Relaxed structures: amorphous Ga40In31Zr29 oxide

A learned potential made each cell by melting and quenching, and DFT then relaxed it at 0 K.

A cell of the glass, with its volume free (Ga15In11O61Zr11), relaxed in r2SCAN+rVV10:
98
Lattice="10.6429 0 0 0 10.6429 0 0 0 10.6429" pbc="T T T"
O 4.26 6.285 0.096
Zr 2.563 8.138 0.187
In 7.774 10.403 0.248
O 8.879 3.68 0.283
O 7.151 6.38 0.261
O 6.842 1.679 0.579
Ga 4.927 4.648 0.673
In 5.736 7.79 0.776
O 1.827 6.482 1.057
O 9.498 0.383 1.272
O 1.028 1.599 1.35
O 3.514 3.552 1.266
Zr 8.639 5.446 1.516
O 4.009 8.83 1.533
O 1.205 9.087 1.526
In 1.54 4.397 1.589
O 9.241 7.631 1.666
O 6.271 4.364 1.946
O 6.807 9.461 1.938
O 3.389 1 1.971
Ga 6.98 2.603 2.142
O 10.456 5.249 2.284
Zr 0.555 0.031 2.429
In 5.036 10.545 2.395
In 0.495 7.25 2.546
O 5.292 6.967 2.649
O 8.521 3.22 2.865
In 8.357 8.608 3.223
O 5.918 1.602 3.348
In 3.523 2.584 3.354
O 7.984 6.008 3.374
O 1.57 3.294 3.516
Ga 3.945 7.97 3.491
Zr 6.081 5.572 3.832
O 2.172 7.675 3.822
O 9.667 10.172 3.812
O 4.485 4.266 4.183
O 1.488 0.348 4.343
O 4.295 9.661 4.263
O 10.203 7.442 4.581
Ga 8.737 3.292 4.653
O 4.677 6.818 5.006
O 7.452 8.135 4.969
Ga 0.84 3.717 5.206
O 1.794 5.358 5.21
Ga 10.497 0.299 5.272
O 3.866 1.577 5.295
O 9.779 4.658 5.321
O 9.938 2.086 5.447
Ga 2.982 10.469 5.406
In 5.983 1.41 5.503
Ga 3.574 5.267 5.533
O 7.198 3.091 5.667
O 6.879 5.573 5.71
Zr 1.335 7.309 5.731
Zr 8.79 6.477 5.826
O 7.615 0.352 6.245
O 1.883 9.177 6.322
Ga 7.295 9.224 6.45
O 1.746 2.987 6.705
Ga 4.825 7.52 6.753
O 3.111 6.812 6.938
O 4.269 4.312 6.971
O 5.472 9.228 7.001
O 10.54 6.725 7.057
O 10.408 10.622 7.072
Ga 3.539 2.345 7.17
Zr 6.393 4.263 7.267
O 8.295 8.041 7.402
O 3.19 0.296 7.452
In 8.956 1.554 7.482
O 5.424 2.054 7.518
O 8.128 5.33 7.8
O 5.696 6.38 7.97
Zr 1.373 10.082 8.271
O 10.136 3.123 8.438
O 7.556 2.948 8.505
Ga 1.331 3.539 8.537
In 3.788 5.679 8.739
O 1.719 5.372 8.795
Zr 4.599 9.994 8.845
O 3.041 2.804 8.949
Ga 0.346 6.617 8.861
In 7.548 7.066 9.012
O 3.839 8.19 9.128
Ga 8.91 4.32 9.161
O 1.029 8.297 9.276
O 8.845 0.714 9.398
O 0.933 1.08 9.37
Ga 6.057 2.303 9.53
O 5.471 4.088 9.606
O 6.447 9.103 9.79
O 9.554 6.049 9.853
O 4.769 1.014 9.992
O 2.763 10.221 10.005
O 1.075 3.372 10.48
Zr 2.691 1.642 10.64
Zr 10.105 1.938 10.598

A cell of the glass, with its volume free (Ga16In12O64Zr11), relaxed in r2SCAN+rVV10:
103
Lattice="10.9485 0 0 0 10.9485 0 0 0 10.9485" pbc="T T T"
O 10.603 2.924 0.036
Ga 3.894 2.899 0.298
O 6.633 7.431 0.347
In 0.828 1.181 0.482
O 6.352 4.709 0.496
Ga 5.261 6.217 0.561
O 2.105 7.52 0.607
Ga 3.629 10.647 0.587
O 7.435 10.135 0.718
In 8.439 6.504 0.858
In 6.494 1.063 1.024
O 2.968 4.426 0.972
Zr 9.346 9.633 1.299
O 2.813 1.249 1.51
O 5.07 2.736 1.826
O 0.371 4.948 1.776
Zr 9.767 3.504 1.898
Ga 1.899 8.683 1.981
O 0.475 9.91 2.034
O 4.32 6.315 2.102
Ga 6.623 3.886 2.221
O 8.299 4.947 2.197
O 7.776 2.345 2.298
O 3.505 9.66 2.314
O 10.908 1.816 2.423
O 8.748 8.014 2.383
Zr 2.311 5.492 2.724
O 5.636 0.349 2.796
O 9.062 10.748 3.056
O 1.466 7.436 3.236
Zr 3.649 1.773 3.266
O 2.77 3.53 3.57
Zr 0.11 0.154 3.671
Ga 5.209 6.195 3.724
O 5.936 4.495 3.847
O 5.986 7.843 3.845
In 7.504 0.913 3.902
O 9.883 3.67 3.923
Zr 4.948 9.649 3.966
O 1.84 1.057 4.2
In 8.068 8.246 4.3
O 3.539 6.042 4.432
O 1.094 5.202 4.494
In 0.835 3.012 4.595
O 9.655 6.821 4.728
Ga 0.392 7.536 4.738
O 4.351 0.688 4.875
O 10.797 9.397 4.918
O 6.887 10.119 4.885
Ga 9.313 5.051 4.989
O 10.407 1.358 5.447
O 7.614 2.332 5.38
O 3.802 9.118 5.534
O 7.614 5.372 5.785
In 6.228 3.784 5.919
Zr 2.554 5.323 5.977
O 1.38 7.159 6.237
O 7.658 8.151 6.324
Ga 3.581 0.006 6.414
Ga 9.062 2.241 6.547
O 1.708 3.411 6.477
O 9.891 4.077 6.51
O 4.321 4.198 6.556
In 10.706 10.537 6.699
Ga 2.74 8.254 6.889
O 1.926 10.174 6.968
O 3.65 6.628 7.196
Ga 7.679 6.591 7.228
In 7.07 9.939 7.182
O 8.778 0.361 7.278
O 5.136 10.64 7.423
O 3.46 1.454 7.764
O 6.488 2.72 7.854
O 9.435 6.577 7.993
Zr 1.799 2.419 8.217
O 6.659 5.519 8.34
O 0.518 0.925 8.407
O 9.033 2.845 8.431
In 4.571 5.215 8.38
O 10.64 9.307 8.412
Zr 10.02 4.686 8.468
Zr 5.339 1.331 8.716
O 2.465 8.515 8.742
O 1.029 4.546 8.822
O 7.569 8.478 8.87
Ga 1.379 10.034 8.913
Ga 9.405 8.137 9.065
O 6.864 10.921 9.199
In 8.838 0.933 9.396
Zr 7.103 3.902 9.638
O 4.867 3.449 9.65
O 4.202 6.363 10.031
O 2.279 2.534 10.193
O 8.837 4.985 10.161
Ga 3.288 7.938 10.238
Ga 6.531 9.102 10.359
O 7.449 2.162 10.512
O 4.624 9.247 10.623
O 1.982 10.526 10.59
O 4.724 1.037 10.715
O 10.001 0.092 10.845
In 1.217 4.389 10.89
O 9.631 7.994 10.876

A cell of the glass, with its volume free (Ga14In12O61Zr11), relaxed in r2SCAN+rVV10:
98
Lattice="10.7352 0 0 0 10.7352 0 0 0 10.7352" pbc="T T T"
In 6.357 3.137 0.121
O 6.767 7.422 0.148
O 9.874 6.888 0.19
In 9.536 4.851 0.298
Zr 8.286 0.292 0.59
O 4.518 0.129 0.771
Ga 0.395 10.233 0.832
O 1.049 8.489 0.938
O 1.733 0.653 1.098
O 2.768 5.876 1.237
O 4.344 8.025 1.181
Zr 0.906 2.617 1.272
O 7.86 4.235 1.363
O 6.778 9.751 1.474
O 7.137 1.615 1.739
O 9.767 1.724 1.719
O 5.19 3.745 1.724
O 0.319 4.606 1.683
O 9.557 9.68 1.713
Ga 9.893 7.829 1.838
In 6.307 7.812 2.252
In 2.547 7.691 2.378
In 5.514 0.456 2.582
Ga 6.587 4.602 2.646
In 3.617 4.695 2.742
O 2.16 3.077 2.814
O 8.328 7.294 2.76
O 5.653 6.065 3.172
O 0.33 7.104 3.188
Zr 8.57 2.319 3.308
Ga 0.249 5.23 3.432
O 9.941 3.766 3.914
O 5.464 9.28 3.885
O 3.932 0.618 3.985
O 3.271 6.385 3.985
O 2.214 9.013 3.952
O 7.34 3.781 4.082
Ga 3.08 2.224 4.155
O 6.803 1.141 4.316
O 4.379 3.531 4.396
Ga 8.388 7.743 4.54
O 8.35 9.586 4.766
O 9.578 1.547 4.886
Ga 3.725 9.587 4.873
O 1.104 4.944 5.047
Ga 6.612 10.163 5.097
In 0.726 8.165 5.23
Zr 4.878 6.35 5.321
O 6.889 7.045 5.327
In 6.09 2.849 5.499
O 1.887 2.093 5.553
O 9.644 7.055 5.668
Ga 9.402 0.01 5.823
Zr 0.074 3.191 5.789
O 4.27 8.098 6.095
O 0.264 9.967 6.183
O 6.11 4.779 6.532
In 8.033 5.721 6.542
O 3.05 10.243 6.532
Ga 1.924 5.603 6.618
O 9.18 4.066 6.739
O 3.722 5.34 6.67
Ga 2.969 1.298 6.835
O 1.767 7.435 6.848
O 6.088 10.265 6.79
O 4.656 2.076 6.912
O 7.233 2.333 7.32
O 10.428 1.882 7.481
O 1.019 4.238 7.464
O 8.657 10.681 7.528
Zr 3.21 8.648 7.943
In 4.707 3.959 8.028
O 7.535 7.019 8.107
Zr 6.278 0.813 8.289
In 8.337 8.836 8.342
In 0.252 10.655 8.262
O 2.227 1.749 8.435
Zr 8.933 2.858 8.408
O 10.334 8.604 8.723
O 4.537 10.341 8.985
Ga 1.605 3.456 9.056
O 4.651 7.747 9.124
O 3.051 4.659 9.168
O 2.038 9.988 9.212
O 8.236 4.669 9.374
O 2.196 7.227 9.393
O 5.039 2.186 9.5
Ga 7.035 6.127 9.63
O 7.165 10.046 9.668
O 7.78 1.823 9.845
O 5.548 5.032 9.76
O 10.643 3.324 9.994
Ga 0.559 7.725 9.98
O 10.08 0.21 10.181
Zr 3.161 0.872 10.181
Zr 3.72 6.199 10.252
Zr 5.414 9.178 10.512
O 2.418 2.753 10.718

A cell of the glass, with its volume free (Ga16In12O64Zr11), relaxed in r2SCAN+rVV10:
103
Lattice="10.9864 0 0 0 10.9864 0 0 0 10.9864" pbc="T T T"
Ga 10.962 5.827 0.062
O 8.024 1.26 0.288
In 4.89 2.707 0.302
O 5.403 0.45 0.432
O 9.165 5.471 0.47
O 1.646 6.672 0.562
O 6.699 3.904 0.727
Ga 5.097 7.451 0.657
O 1.022 4.226 0.873
Zr 8.39 7.68 1.125
O 2.002 10.437 1.132
Ga 3.9 10.429 1.051
In 1.122 8.541 1.16
Ga 7.044 0.01 1.266
Ga 2.737 5.429 1.432
O 7.354 9.261 1.491
O 10.24 2.415 1.79
In 8.209 2.703 1.825
O 4.443 6.065 1.753
O 4.423 8.797 1.785
O 10.35 9.63 1.862
In 0.334 0.521 2.064
O 4.555 3.149 2.36
O 7.205 6.53 2.548
O 4.223 0.175 2.744
In 5.902 4.843 2.689
O 9.653 7.207 2.687
O 7.434 0.957 2.85
O 1.79 1.92 2.925
Zr 0.548 3.482 2.884
O 1.918 5.102 3.124
O 1.258 7.981 3.292
O 7.942 4.039 3.418
Ga 10.477 8.795 3.526
Ga 8.615 5.878 3.561
Zr 3.757 1.863 3.727
Ga 4.396 9.475 3.671
O 10.424 4.956 4.012
O 0.208 10.426 4.25
O 10.414 2.259 4.445
Zr 0.823 6.423 4.536
Ga 6.945 0.437 4.578
O 4.263 7.861 4.637
O 6.009 9.81 4.615
O 5.266 4.906 4.705
O 5.468 1.536 4.892
O 3.197 10.547 4.936
O 10.24 7.848 5.088
Ga 4.033 6.148 5.216
Ga 10.181 0.654 5.336
In 9.21 3.677 5.355
O 8.23 5.832 5.452
O 2.988 2.282 5.598
O 8.452 0.152 5.674
O 2.344 5.724 5.693
Ga 1.558 10.106 5.686
In 5.594 8.472 6.21
In 4.304 0.648 6.433
O 7.54 3.312 6.502
In 6.483 5.058 6.485
O 0.566 0.467 6.582
O 0.039 6.084 6.629
Zr 9.264 7.181 6.774
O 1.882 8.743 6.826
O 4.96 6.479 6.898
O 7.522 8.361 6.854
O 10.608 3.451 6.965
In 1.523 2.293 7.055
O 6.278 0.51 7.417
Ga 1.56 5.53 7.454
O 4.496 9.564 7.594
O 9.847 8.839 7.774
Zr 8.057 10.1 7.975
O 2.533 4.055 8.093
O 3.066 0.74 8.162
In 7.248 2.329 8.27
O 8.873 0.993 8.385
Ga 9.89 4.301 8.418
O 8.775 5.852 8.351
O 2.482 6.676 8.5
Zr 2.91 8.629 8.553
O 6.15 4.773 8.678
In 4.287 5.673 8.983
O 0.917 2.087 9.072
Zr 5.189 0.032 9.219
O 5.525 2.086 9.394
O 0.348 4.984 9.39
O 6.675 9.792 9.357
O 8.65 3.433 9.501
Ga 10.464 8.877 9.492
O 1.235 9.346 9.611
Zr 1.838 0.423 9.94
O 9.069 9.936 9.936
O 4.322 7.528 9.972
Zr 1.86 3.545 10.065
O 3.58 10.094 10.132
Ga 9.398 0.791 10.16
Zr 7.582 5.1 10.197
O 3.615 4.494 10.718
O 0.05 0.648 10.921
O 2.87 1.893 10.908
O 10.306 7.66 10.874
O 6.815 6.878 10.96

A cell of the glass, with its volume free (Ga15In11O61Zr11), relaxed in r2SCAN+rVV10:
98
Lattice="10.7355 0 0 0 10.7355 0 0 0 10.7355" pbc="T T T"
O 6.036 3.716 0.005
O 0.108 3.218 0.071
O 0.416 5.937 0.334
O 1.32 8.266 0.337
Zr 4.02 3.661 0.411
O 8.639 4.823 0.443
O 7.479 10.223 0.464
In 7.573 8.071 0.59
O 6.407 6.447 0.727
O 2.825 5.431 0.881
O 8.285 1.96 1.001
Ga 1.864 9.935 1.015
Ga 9.038 0.246 1.092
Ga 6.931 4.815 1.319
Zr 5.444 10.702 1.29
In 4.432 6.762 1.417
O 1.274 1.001 1.505
O 4.604 1.844 1.468
Zr 0.901 4.255 1.578
O 5.682 8.656 1.823
O 9.196 8.662 1.834
O 3.503 10.205 1.907
In 0.267 7.542 1.988
O 2.588 3.296 2.068
Ga 2.997 1.498 2.331
O 5.216 4.755 2.383
O 6.538 0.506 2.937
O 0.432 5.742 2.947
O 1.15 9.294 2.852
O 9.251 0.402 2.972
In 7.791 2.187 3.021
O 7.796 4.316 2.983
O 10.429 3.257 3.107
O 3.572 7.57 3.284
In 0.399 1.203 3.537
Ga 5.406 8.236 3.616
Ga 8.96 9.22 3.62
Ga 2.784 9.663 3.862
O 2.456 0.844 3.988
Zr 9.625 4.973 4.027
O 9.431 7.235 4.167
O 7.187 8.939 4.208
Zr 5.848 4.566 4.413
O 5.872 6.66 4.449
O 4.641 9.703 4.517
Ga 6.268 10.576 4.637
O 6.364 2.542 4.659
O 3.986 4.689 5.198
In 3.206 6.698 5.192
O 7.875 5.119 5.306
O 9.57 9.756 5.279
In 7.655 7.229 5.497
O 2.202 8.786 5.484
O 0.077 1.381 5.555
O 1.242 6.333 5.708
O 10.221 4.369 5.882
In 0.079 8.096 5.888
O 7.059 0.252 6.203
O 8.483 2.427 6.533
Zr 9.37 0.466 6.812
Ga 1.296 1.923 6.803
Zr 6.464 2.13 6.809
O 6.081 4.177 6.776
Ga 8.582 4.259 6.815
O 2.082 3.596 6.942
Ga 0.863 5.016 6.911
O 9.235 7.226 6.97
O 2.516 0.642 7.162
O 3.943 6.46 7.196
O 6.595 7.518 7.234
Zr 4.084 4.282 7.339
Ga 2.27 9.508 7.253
O 0.286 9.728 7.379
O 4.648 2.294 7.725
O 4.12 9.517 7.807
O 10.722 1.625 8.187
Ga 8.114 8.021 8.248
O 8.559 9.887 8.289
Zr 4.893 7.842 8.398
O 1.824 7.957 8.412
O 8.644 4.556 8.596
O 0.592 5.474 8.644
O 7.365 1.546 8.702
In 3.743 0.756 8.866
O 3.575 4.808 9.252
Ga 7.079 10.518 9.343
In 0.147 9.015 9.36
O 6.622 8.572 9.452
Ga 9.729 5.598 9.817
Zr 2.143 6.408 9.786
O 9.2 7.506 9.773
O 2.07 10.527 9.91
O 5.333 0.174 10.02
In 7.964 3.099 10.012
Zr 0.868 1.575 10.052
O 2.822 2.344 10.073
O 3.978 7.428 10.171
O 10.271 10.699 10.531

A cell of the glass, with its volume free (Ga14In12O61Zr11), relaxed in r2SCAN+rVV10:
98
Lattice="10.6945 0 0 0 10.6945 0 0 0 10.6945" pbc="T T T"
O 9.184 6.918 0.053
Zr 7.321 7.865 0.142
In 5.248 2.028 0.161
O 2.329 2.583 0.171
O 10.326 2.833 0.343
Ga 3.032 9.75 0.531
O 7.338 1.675 0.585
O 5.87 6.47 0.552
O 2.829 7.922 0.567
O 7.457 9.718 1.04
Ga 6.281 4.748 1.11
O 8.231 4.475 1.225
Zr 1.019 3.802 1.292
O 4.46 0.244 1.389
O 1.662 10.576 1.444
In 10.285 10.104 1.544
O 4.898 3.487 1.622
Ga 9.611 6.696 1.952
Ga 1.823 7.144 2.019
O 0.576 5.726 2.122
O 7.836 7.482 2.122
O 0.076 8.204 2.254
In 6.018 10.005 2.478
O 3.324 6.126 2.617
In 2.956 0.971 2.723
O 2.413 2.961 2.812
O 10.458 3.279 2.99
O 6.422 4.907 3.037
In 8.466 3.936 3.243
O 5.352 8.198 3.204
Zr 4.192 4.357 3.432
O 2.349 8.501 3.356
O 9.805 10.327 3.592
O 9.011 5.972 3.689
Zr 6.81 6.783 3.769
Ga 3.803 7.441 3.968
O 7.684 2.261 4.094
O 1.458 0.716 4.209
O 7.008 10.159 4.249
O 4.032 0.216 4.38
Zr 0.773 9.267 4.362
Zr 0.951 2.774 4.511
O 2.333 4.578 4.6
O 4.959 6.05 4.681
O 4.919 3.237 4.893
Zr 8.623 0.592 4.987
Ga 6.627 3.088 5.51
In 9.979 5.929 5.519
O 0.52 7.602 5.487
O 7.176 7.322 5.625
O 10.069 1.853 5.659
O 8.003 4.481 5.697
In 5.509 10.332 5.703
Ga 2.76 0.532 5.816
O 3.521 7.883 5.787
O 2.352 2.313 6.147
O 0.316 4.201 6.055
O 1.556 9.826 6.216
O 6.865 1.211 6.269
Zr 2.553 4.326 6.51
O 9.112 9.99 6.574
In 5.167 6.908 6.736
O 4.046 0.187 7.171
Zr 2.017 8.05 7.221
In 7.944 8.364 7.228
O 4.21 5.062 7.275
O 5.898 8.964 7.252
O 9.138 6.558 7.387
O 6.506 3.47 7.496
Ga 7.837 5.023 7.501
In 10.323 2.777 7.578
O 1.621 6.051 7.7
Ga 6.755 1.704 8.03
O 0.702 1.137 8.32
O 1.734 3.553 8.328
O 6.484 6.086 8.252
O 3.662 7.938 8.464
In 10.137 10.206 8.492
O 0.493 8.405 8.606
Ga 4.742 9.716 8.646
O 8.504 1.628 8.709
O 9.179 4.265 8.661
Ga 5.261 4.432 8.732
O 4.365 2.666 9.001
Zr 2.522 1.754 9.121
In 10.369 6.453 9.124
Ga 2.297 5.084 9.229
O 8.144 9.072 9.19
O 6.067 0.486 9.251
O 3.238 10.543 9.61
O 3.946 5.387 9.886
O 6.465 3.886 10.095
Ga 7.763 0.118 10.225
O 5.398 8.721 10.19
Ga 4.305 7.184 10.264
Zr 8.527 3.124 10.393
O 0.957 5.325 10.394
O 9.664 0.076 10.486
